Relaxed structures: Pm-3n W(100) on Fm-3m Cu(100)

1 cell of W(100) on 4 of Cu(100), with [001] along [011]; the film is strained by +0.2% and +0.2% in the plane and +0.0% along its normal. The learned potential PET-MAD placed the film on the substrate, for up to three pairs of terminations. DFT then relaxed up to 6 Å on each side of the interface, with the rest of the substrate held and the rest of the film rigid, and the same atoms of each slab alone.

The interface (Cu28W20), relaxed in r2SCAN+rVV10:
48
Lattice="5.0479 0 0 0 5.0479 0 0 0 38.4" pbc="T T F"
Cu 0 2.523 7.399
Cu 2.524 2.523 7.399
Cu 0 5.047 7.399
Cu 2.524 5.047 7.399
Cu 1.261 1.261 9.117
Cu 3.785 1.261 9.117
Cu 1.261 3.784 9.117
Cu 3.785 3.784 9.117
Cu 0.001 0.001 10.895
Cu 2.525 0.001 10.895
Cu 0.001 2.525 10.895
Cu 2.525 2.525 10.895
Cu 1.262 1.262 12.649
Cu 3.786 1.262 12.649
Cu 1.262 3.786 12.649
Cu 3.786 3.786 12.649
Cu 0 0.001 14.432
Cu 0 2.523 14.433
Cu 2.524 2.529 14.398
Cu 2.523 5.043 14.398
Cu 1.307 1.262 16.178
Cu 3.74 1.262 16.177
Cu 1.291 3.786 16.194
Cu 3.754 3.787 16.194
Cu 5.047 0.04 17.855
Cu 5.046 2.486 17.855
Cu 2.522 2.573 18.129
Cu 2.523 4.996 18.132
W 5.043 3.787 19.972
W 1.256 1.263 20.063
W 3.785 1.263 20.063
W 2.519 3.787 20.991
W 2.519 1.263 22.464
W 5.043 2.532 22.459
W 5.043 5.043 22.459
W 2.519 3.787 23.617
W 1.258 1.263 24.95
W 3.781 1.264 24.951
W 5.042 3.787 24.95
W 2.521 3.787 26.188
W 2.522 1.264 27.452
W 5.043 2.534 27.475
W 5.046 5.039 27.472
W 2.522 3.786 28.723
W 1.255 1.264 29.897
W 3.799 1.265 29.896
W 0.001 3.789 30.132
W 2.526 3.784 31.099

The strained slab of Pm-3n W(100) alone (W20), relaxed in r2SCAN+rVV10:
20
Lattice="5.0479 0 0 0 5.0479 0 0 0 25.6" pbc="T T F"
W 5.037 3.793 7.23
W 1.237 1.269 7.346
W 3.791 1.269 7.347
W 2.511 3.792 8.222
W 2.511 1.268 9.708
W 5.036 2.543 9.693
W 5.036 5.042 9.693
W 2.512 3.792 10.873
W 1.251 1.268 12.185
W 3.774 1.269 12.186
W 5.035 3.792 12.185
W 2.513 3.792 13.424
W 2.514 1.269 14.688
W 5.036 2.539 14.71
W 5.038 5.044 14.708
W 2.514 3.791 15.958
W 1.248 1.269 17.132
W 3.791 1.27 17.131
W 5.041 3.795 17.367
W 2.519 3.789 18.335

The interface (Cu28W20), relaxed in r2SCAN+rVV10:
48
Lattice="5.0479 0 0 0 5.0479 0 0 0 38.4" pbc="T T F"
Cu 0 2.523 7.665
Cu 2.524 2.523 7.665
Cu 0 5.047 7.665
Cu 2.524 5.047 7.665
Cu 1.261 1.261 9.383
Cu 3.785 1.261 9.383
Cu 1.261 3.784 9.383
Cu 3.785 3.784 9.383
Cu 0.001 0.001 11.16
Cu 2.525 0.001 11.16
Cu 0.001 2.525 11.16
Cu 2.525 2.525 11.16
Cu 1.262 1.262 12.914
Cu 3.786 1.262 12.914
Cu 1.262 3.786 12.914
Cu 3.786 3.786 12.914
Cu 0.012 0.013 14.678
Cu 2.512 0.013 14.678
Cu 0.012 2.511 14.679
Cu 2.512 2.511 14.679
Cu 3.786 3.787 16.365
Cu 1.262 1.262 16.538
Cu 3.786 1.262 16.469
Cu 1.262 3.786 16.456
Cu 2.597 2.604 18.231
Cu 4.979 2.613 18.234
Cu 2.592 4.96 18.235
Cu 4.975 4.968 18.233
W 1.262 1.264 19.824
W 1.262 3.788 20.645
W 3.786 0.017 20.859
W 3.786 2.512 20.859
W 1.262 1.265 22.206
W 0.01 3.788 23.315
W 2.515 3.789 23.316
W 3.786 1.265 23.368
W 1.262 1.265 24.683
W 3.786 0.003 25.876
W 3.786 2.527 25.877
W 1.263 3.789 25.877
W 1.262 1.263 27.178
W 3.79 1.266 28.343
W 0.014 3.787 28.347
W 2.518 3.788 28.348
W 1.268 1.261 29.82
W 3.793 0.001 30.675
W 3.795 2.525 30.674
W 1.271 3.794 30.789

The strained slab of Pm-3n W(100) alone (W20), relaxed in r2SCAN+rVV10:
20
Lattice="5.0479 0 0 0 5.0479 0 0 0 25.6" pbc="T T F"
W 1.257 1.266 7.272
W 1.257 3.79 8.279
W 3.781 0.012 8.43
W 3.781 2.52 8.431
W 1.257 1.266 9.649
W 3.781 1.266 10.918
W -0.001 3.79 10.864
W 2.515 3.79 10.864
W 1.258 1.266 12.202
W 3.781 0.004 13.41
W 3.782 2.529 13.41
W 1.258 3.79 13.41
W 1.258 1.265 14.712
W 3.785 1.267 15.876
W 0.009 3.788 15.88
W 2.514 3.789 15.881
W 1.264 1.262 17.353
W 3.788 0.002 18.209
W 3.791 2.526 18.207
W 1.266 3.795 18.323
